Relaxed structures from a DFT study of an O vacancy near the interface of Hf0.5Zr0.5O2/SiO2 on Si(001)

They can include metastable forms and reference structures, such as a clean host or a free molecule. Learned potentials proposed many of the starting structures, and made any amorphous part.

A periodic cell (H8Hf34O259Si244Zr32, charge +1, net moment 1 μB), relaxed in HSE06:
577
Lattice="10.8885 10.8885 0 -10.8885 10.8885 0 1.0861 -0.355 38.0228" pbc="T T T"
O -2.567 8.11 0.21
O -8.03 13.618 0.241
O 2.853 13.619 0.158
O -2.565 19.006 0.214
Si -1.437 9.276 0.276
Si 4.038 14.732 0.302
Si -1.416 20.152 0.279
Si 2.001 7.054 0.411
Si -6.799 9.382 0.444
Si 1.597 12.617 0.43
Si 2 17.931 0.404
Si 1.597 1.735 0.476
Si -3.685 6.973 0.513
Si 4.102 9.39 0.454
Si -6.868 14.741 0.461
Si -3.68 17.864 0.509
Si -1.711 3.573 0.645
Si -3.445 12.715 0.579
Si 7.514 12.681 0.599
Si -1.736 14.463 0.625
Si 0.233 8.157 1.564
Si 2.825 10.947 1.641
Si 0.241 19.03 1.572
Si -8.064 10.934 1.655
Si -2.446 10.92 1.694
Si 8.485 10.899 1.734
Si 5.672 13.662 1.676
Si 3.029 16.34 1.736
Si -2.581 5.388 1.821
Si 2.991 5.48 1.804
Si -5.262 8.189 1.758
Si 5.634 8.19 1.763
Si -5.221 13.667 1.772
Si -2.588 16.274 1.823
Si 0.09 2.764 1.896
Si 0.087 13.651 1.851
Si -1.109 6.8 3.015
Si -9.367 9.528 3.025
Si 1.519 9.542 3.016
Si -6.634 12.249 3.036
Si 4.267 12.268 2.997
Si -1.109 17.68 3.017
Si 1.531 4.161 3.125
Si -6.551 6.798 3.142
Si -3.868 9.577 3.053
Si 7.031 9.569 3.063
Si 1.548 15.042 3.075
Si -1.115 1.288 3.22
Si -3.969 4.107 3.173
Si 4.337 6.821 3.167
Si -1.131 12.185 3.182
Si -3.958 15.014 3.215
Si -7.98 8.186 4.404
Si -2.495 8.173 4.38
Si 2.902 8.208 4.412
Si -5.264 10.904 4.417
Si 5.625 10.916 4.399
Si -7.975 13.628 4.415
Si 2.918 13.629 4.389
Si -2.489 19.054 4.39
Si -2.55 2.709 4.456
Si 0.189 5.499 4.477
Si -10.638 10.835 4.518
Si 0.234 10.845 4.496
Si -2.537 13.6 4.462
Si 0.209 16.374 4.454
Si -5.251 5.466 4.551
Si 5.634 5.483 4.573
Si 1.593 1.371 5.815
Si -1.174 4.095 5.797
Si 4.243 4.086 5.827
Si -3.84 6.84 5.814
Si 7.052 6.846 5.831
Si 1.56 6.854 5.799
Si -6.611 9.536 5.785
Si -1.163 9.503 5.804
Si 4.278 9.555 5.782
Si -3.911 12.254 5.797
Si 1.59 12.263 5.793
Si 6.972 12.254 5.795
Si -1.155 14.982 5.793
Si 4.241 14.971 5.814
Si 1.562 17.731 5.794
Si -1.16 20.386 5.813
Si -2.531 10.89 7.128
Si 8.355 10.89 7.127
Si 0.211 13.62 7.149
Si 2.904 16.362 7.149
Si 0.201 2.733 7.151
Si -2.51 5.455 7.181
Si 2.9 5.479 7.152
Si -5.233 8.188 7.156
Si 0.197 8.168 7.178
Si 5.653 8.202 7.157
Si -7.943 10.906 7.178
Si 2.939 10.916 7.172
Si -5.256 13.621 7.155
Si 5.626 13.621 7.151
Si -2.5 16.341 7.18
Si 0.201 19.047 7.178
Si -1.183 1.366 8.489
Si -3.902 4.087 8.509
Si 1.551 4.121 8.503
Si -6.601 6.81 8.504
Si -1.153 6.814 8.547
Si 4.287 6.816 8.504
Si -9.325 9.53 8.511
Si 1.562 9.537 8.509
Si -3.867 9.55 8.513
Si 7.02 9.556 8.517
Si -6.58 12.271 8.537
Si -1.178 12.254 8.487
Si 4.303 12.274 8.536
Si -3.894 14.975 8.51
Si 1.556 15.007 8.504
Si -1.15 17.699 8.551
Si 2.946 2.79 9.846
Si 0.162 10.875 9.84
Si 11.049 10.872 9.837
Si -5.25 5.449 9.875
Si 0.202 5.45 9.896
Si 5.642 5.452 9.871
Si -7.943 8.184 9.869
Si -2.528 8.184 9.889
Si 2.944 8.188 9.868
Si 8.36 8.184 9.888
Si -5.199 10.917 9.88
Si 5.685 10.92 9.881
Si -2.545 13.601 9.865
Si 8.337 13.602 9.864
Si 2.947 13.679 9.852
Si 0.206 16.335 9.897
Si 1.554 1.384 11.077
Si 1.556 12.273 11.082
Si -1.211 4.092 11.201
Si -3.907 6.823 11.226
Si 1.578 6.829 11.226
Si 6.981 6.823 11.227
Si -6.537 9.537 11.205
Si 4.349 9.539 11.207
Si -1.208 14.978 11.205
Si 1.58 17.714 11.228
Si 4.309 4.111 11.278
Si -1.189 9.545 11.274
Si 9.699 9.545 11.273
Si -3.866 12.252 11.296
Si 7.019 12.254 11.297
Si 4.309 14.999 11.284
Si 0.165 2.66 12.434
Si -7.925 10.98 12.402
Si 2.962 10.979 12.409
Si 0.169 13.548 12.44
Si -2.556 5.472 12.577
Si 2.959 5.524 12.612
Si -5.21 8.186 12.64
Si 0.214 8.181 12.587
Si 5.676 8.186 12.642
Si -2.555 16.361 12.577
Si 2.96 16.411 12.616
Si 0.214 19.069 12.584
Si -2.562 10.857 12.707
Si 8.324 10.857 12.705
Si -5.217 13.625 12.663
Si 5.671 13.625 12.668
Si 1.522 4.049 13.705
Si -9.224 9.613 13.743
Si 1.525 14.938 13.713
Si 1.663 9.612 13.752
Si -1.166 6.825 13.934
Si -6.615 12.208 13.929
Si -1.106 12.218 13.934
Si 4.274 12.207 13.934
Si 9.781 12.219 13.931
Si -1.164 17.714 13.935
Si -3.881 15.021 14.025
Si 7.01 15.021 14.026
Si -6.638 6.926 14.054
Si 4.247 6.928 14.056
Si -3.89 9.487 14.158
Si 6.999 9.486 14.158
Si 2.615 2.527 15.061
Si 0.04 5.187 15.064
Si 2.618 13.413 15.069
Si 0.039 16.077 15.067
Si 0.561 0.196 15.16
Si -2.167 2.98 15.188
Si -7.612 8.781 15.213
Si 3.276 8.784 15.222
Si -5.798 10.409 15.233
Si 5.093 10.409 15.237
Si 0.56 11.084 15.169
Si -2.167 13.869 15.184
Si -5.033 5.774 15.319
Si 5.853 5.775 15.318
Si -2.653 7.854 15.472
Si 8.236 7.853 15.472
O 1.559 1.406 15.608
O 1.559 12.295 15.612
O -1.051 4.093 15.675
O -1.054 14.983 15.674
O -3.83 6.774 15.781
O 7.058 6.773 15.776
H 0.827 5.812 16.15
H 0.823 16.702 16.155
O 3.046 3.348 16.397
O 3.052 14.224 16.41
O -2.726 13.105 16.518
O 8.159 13.108 16.521
O 0.32 10.264 16.573
H -5.522 10.836 16.635
H 5.37 10.836 16.638
O 0.317 21.145 16.559
O 5.129 5.404 16.731
O 2.497 8.666 16.695
O 5.131 16.284 16.729
O 2.492 19.542 16.681
O -1.982 8.115 16.96
O -1.985 18.996 16.964
Si 1.293 9.377 17.538
Si 1.289 20.256 17.522
Si 2.583 3.405 17.941
O -4.417 14.442 17.942
O -0.853 5.944 17.999
Si -3.025 13.622 18.015
Si 7.863 13.623 18.021
Si 2.584 14.288 17.952
O 6.467 14.436 17.956
O -0.853 16.827 18.004
O 1.067 4.01 18.075
Si 5.311 4.656 18.137
O 1.066 14.891 18.077
Si 5.308 15.543 18.139
Si -1.097 7.533 18.197
O 0.34 8.269 18.229
Si -1.098 18.416 18.199
O 0.339 19.153 18.223
O -1.666 3.505 18.5
O -8.238 12.809 18.549
O -1.666 14.388 18.502
O 3.82 4.219 18.634
Si -0.388 4.522 18.633
O 2.656 12.809 18.575
O 3.818 15.111 18.639
Si -0.387 15.404 18.637
O -8.914 10.269 18.68
O 1.971 10.274 18.704
O -3.401 12.4 18.977
O 7.499 12.4 18.986
O -4.965 5.591 19.314
O 5.928 5.586 19.315
Si -8.831 11.662 19.493
Si 2.062 11.665 19.524
O -1.861 7.769 19.642
O -1.855 18.655 19.647
O 0.555 1.263 19.887
O 0.559 12.161 19.911
O -4.227 10.102 19.993
O 6.663 10.101 19.998
O -0.168 4.757 20.212
O -0.165 15.638 20.215
Si -3.352 11.455 20.266
Si 7.539 11.453 20.276
O -1.766 11.147 20.485
O 9.126 11.136 20.491
Si -4.517 5.219 20.823
O -7.954 11.504 20.838
Si -4.512 16.104 20.825
O 2.933 11.506 20.872
Si -0.49 1.03 21.067
O -3.068 4.583 21.109
Si -0.499 11.925 21.079
O -3.063 15.47 21.118
Si -1.68 8.01 21.236
Si -1.678 18.896 21.241
Hf -4.882 8.816 21.31
Hf 6.008 8.813 21.313
O -4.532 6.687 21.53
O 6.357 6.683 21.534
O -5.597 15.063 21.471
O 5.289 15.07 21.475
O -0.51 8.964 21.625
O -0.513 19.855 21.636
O 3.274 5.786 21.717
O -3.819 12.13 21.651
O 7.077 12.124 21.662
O 3.265 16.671 21.718
Zr -1.166 4.482 21.817
Zr -1.156 15.374 21.826
O -0.845 2.416 21.906
O 4.165 8.261 21.949
O -0.857 13.308 21.921
O -6.72 8.257 21.963
O -3.029 8.585 22.045
O 7.861 8.577 22.049
O -1.552 6.606 22.096
O -1.546 17.493 22.102
O 2.848 3.182 22.181
Si 3.902 4.387 22.227
O 1.572 7.715 22.197
O 2.861 14.064 22.206
Si 3.902 15.278 22.238
O 1.578 18.615 22.187
O 0.189 0.3 22.351
Si 3.036 7.209 22.422
O 0.162 11.188 22.366
Si 3.035 18.093 22.427
O -5.465 10.278 22.595
O 5.454 10.265 22.613
Hf -7.757 11.952 22.735
Hf 3.139 11.955 22.776
O 0.399 4.812 23.163
Zr 0.71 9.253 23.152
O 0.401 15.692 23.183
Zr 0.71 20.135 23.157
O -8.279 10.011 23.325
O 2.61 9.997 23.309
Zr -3.3 6.639 23.356
Zr -3.299 17.528 23.358
Hf -4.317 11.764 23.53
Hf 6.598 11.758 23.552
O -6.026 12.823 23.572
O 4.891 12.816 23.599
O 1.614 1.837 23.755
O 1.601 12.729 23.756
O 3.857 4.596 23.889
O -4.408 5.021 23.883
O 3.859 15.497 23.896
O -4.419 15.908 23.881
Hf -0.437 1.564 23.953
O -2.022 4.881 23.967
Hf -0.441 12.461 23.97
O 8.427 12.878 24.035
O -2.03 15.768 23.978
O 3.355 7.217 24.093
O -5.002 7.605 24.112
O 5.889 7.613 24.108
O -2.481 12.865 24.05
O 3.349 18.104 24.097
Hf 1.85 3.852 24.183
Zr -6.428 9.206 24.161
Zr 4.46 9.217 24.164
Hf 1.857 14.734 24.211
O 0.586 7.855 24.714
O 0.589 18.727 24.707
Zr -0.45 6.038 24.757
O -2.156 7.436 24.829
O -0.226 10.662 24.785
O 10.635 10.654 24.779
Zr -0.457 16.923 24.775
O -2.164 18.34 24.829
O -4.569 10.143 24.877
O 6.256 10.176 24.935
Hf 5.047 5.936 25.038
O 3.73 11.217 25.141
Zr -3.376 14.509 25.065
Zr 7.528 14.516 25.074
Hf 5.051 16.815 25.05
O -7.082 11.191 25.165
O 0.113 3.085 25.28
O 0.129 13.967 25.303
O 1.397 5.499 25.471
O 1.39 16.378 25.495
O -4.348 12.567 25.557
O 6.588 12.591 25.556
Zr -6.376 13.116 25.726
Zr 4.55 13.093 25.753
O 2.691 3.039 25.923
O 2.72 13.914 25.94
Hf 2.157 7.337 26.046
O -5.302 14.914 26.007
O 5.602 14.918 25.998
O -7.173 8.77 26.077
O 3.722 8.776 26.077
Hf 2.162 18.211 26.054
O -4.171 6.284 26.399
O 6.704 6.282 26.385
O -2.184 9.713 26.547
O 3.762 6.054 26.562
O 8.64 9.765 26.577
O 3.766 16.931 26.57
O -1.074 5.998 26.652
Zr -3.929 10.608 26.708
O -1.096 16.896 26.657
Hf -2.539 7.547 26.838
Hf 8.309 7.59 26.83
Hf -0.288 10.461 26.829
Hf 10.548 10.453 26.826
Zr 6.848 10.657 26.801
O 1.472 0.791 26.884
O 1.304 9.137 26.933
O 1.504 11.681 26.936
O 1.276 20.019 26.911
O -2.883 3.762 26.977
Zr -7.858 10.479 26.956
Zr 3.066 10.474 26.98
O -2.889 14.64 26.955
O -0.922 1.482 27.12
O -0.927 12.363 27.1
Hf 0.94 2.735 27.162
Hf 0.962 13.62 27.2
O 4.737 11.805 27.4
O -6.329 11.946 27.48
O 6.537 8.829 27.626
O -4.346 8.862 27.617
Zr -4.366 4.94 27.966
Zr -4.378 15.829 27.957
O 1.903 6.902 28.091
O -0.898 7.904 28.117
O 1.911 17.772 28.101
O -0.921 18.814 28.094
O -3.599 12.007 28.177
O 7.296 12.042 28.236
O 2.248 3.823 28.346
O -0.464 3.916 28.271
O -0.481 14.819 28.259
Hf -1.974 13.411 28.435
O 2.269 14.661 28.387
Zr 3.375 5.541 28.549
Hf 8.893 13.404 28.452
O -2.827 6.168 28.619
O -5.98 14.595 28.589
O 4.939 14.587 28.552
Zr 3.378 16.374 28.568
O -2.857 17.066 28.608
Hf -0.892 5.865 28.833
Hf -0.923 16.764 28.812
O -5.669 6.449 28.908
O 5.218 6.443 28.917
O -8.126 9.704 28.919
O -0.253 10.335 28.924
O 10.644 10.33 28.938
O 2.802 9.703 28.967
Zr 0.835 19.392 29.027
Zr 0.839 8.523 29.06
Zr -5.228 12.763 29.125
Zr 5.628 12.786 29.274
O 1.023 1.846 29.438
Hf -5.134 8.387 29.437
O 0.922 12.763 29.441
O -3.57 14.346 29.426
Hf 5.806 8.371 29.472
O 7.333 14.354 29.493
O -5.622 10.491 29.698
O 5.431 10.489 29.711
O 3.756 12.401 29.959
Hf 2.303 3.112 30.234
O 0.211 6.94 30.2
O 0.187 17.832 30.184
O -1.632 12.747 30.319
O 9.332 12.77 30.329
Hf 2.37 13.855 30.277
O 2.815 5.179 30.423
O 7.423 8.236 30.448
O -7.056 12.525 30.366
O 2.91 15.991 30.448
O -3.542 8.288 30.453
Hf -7.391 10.233 30.644
Hf 3.635 10.378 30.605
Zr 0.007 11.374 30.662
Zr 10.915 11.373 30.654
O -1.279 4.656 30.834
O -1.334 15.548 30.831
O 1.044 20.223 30.944
O -6.501 8.464 30.984
O 4.469 8.508 31.004
O 0.903 9.367 30.973
O -4.891 13.2 31.198
O 5.88 13.392 31.335
Zr -2.936 14.111 31.472
Zr 7.962 14.138 31.492
O 1.983 11.746 31.674
O 1.076 14.581 31.726
O 1.947 0.753 31.761
O 1.107 3.68 31.771
Si -6.348 13.083 31.823
Si -3.165 8.443 32.015
Si 7.76 8.401 32.017
Si -0.284 15.399 32.041
O 3.663 3.48 32.072
Si -0.261 4.513 32.069
O 3.531 14.264 32.137
O -3.76 4.944 32.169
O -1.703 7.873 32.235
Hf 0.287 7.872 32.232
O -3.877 15.724 32.218
Hf 0.33 18.755 32.226
O 9.902 10.941 32.333
O -1.662 18.744 32.258
O 2.449 7.232 32.362
O 7.489 9.933 32.436
O -3.399 9.981 32.431
O -0.993 11.013 32.381
O 2.444 18.089 32.38
Zr 2.603 5.221 32.594
Si 4.856 13.486 32.6
Zr 2.541 16.06 32.563
O 0.395 5.83 32.706
O -3.014 12.64 32.743
O 7.872 12.581 32.685
O 0.377 16.716 32.685
O -4.352 7.604 32.84
O 6.56 7.56 32.817
O 3.223 9.85 32.783
O -7.641 9.792 32.885
Si 8.446 11.118 33.015
Si -2.458 11.163 33.047
O -6.643 12.003 32.959
O 4.282 12.003 32.959
O 4.754 5.97 33.094
Hf -6.778 7.92 33.103
Hf 4.098 7.993 33.068
Si -8.143 11.303 33.148
Si 2.765 11.377 33.074
O 4.788 16.828 33.058
O -1.07 3.612 33.179
Si -4.456 5.95 33.189
Si 6.405 5.933 33.204
O -1.064 14.509 33.174
O 5.461 14.194 33.935
O 0.296 8.727 34.017
O 0.329 19.617 34.011
O 1.943 11.691 34.388
O 1.995 0.807 34.475
O 2.446 5.271 34.526
O 2.465 16.108 34.514
O -3.659 5.852 34.6
O 8.315 10.975 34.637
O -3.649 16.729 34.597
O -2.666 11.026 34.664
Si -0.867 3.459 34.843
Si -0.829 14.367 34.83
O 3.446 7.666 34.92
O 3.469 18.491 34.94
O 0.656 2.911 35.181
O 0.691 13.812 35.173
O -1.611 7.475 35.337
O 8.826 13.41 35.34
O -1.601 18.376 35.326
O 3.499 2.671 35.447
O -1.226 4.927 35.394
O -4.66 12.752 35.391
O -1.995 13.421 35.361
O 3.529 13.41 35.416
O -1.197 15.836 35.378
Si -0.128 8.169 35.463
Si 1.996 12.846 35.538
Si 5.149 13.677 35.469
Si -5.781 13.962 35.536
Si -0.106 19.047 35.452
Si 2.003 2.014 35.577
Si -2.377 6.072 35.584
Si 2.467 6.52 35.562
Si -3.102 12.266 35.615
O 6.245 12.461 35.597
Si -2.359 16.968 35.575
Si 2.467 17.349 35.554
Si 7.856 12.143 35.657
O 0.963 7.04 35.838
O 0.966 17.893 35.802
O -0.096 9.25 36.701
O 5.462 14.675 36.717
O -0.057 20.113 36.703
O -5.42 14.753 36.917
O 1.911 1.311 37.027
O 2.885 5.929 37.011
O 1.897 12.145 36.99
O 2.864 16.783 37.019
O -3.011 6.009 37.072
O -2.925 11.828 37.149
O -2.99 16.904 37.063
O 8.188 11.696 37.158
H -0.145 3.629 37.332
H -5.074 9.604 37.253
H 5.828 9.603 37.259
H -0.179 14.541 37.317
O -6.798 7.897 37.989
O 4.105 7.901 38.01
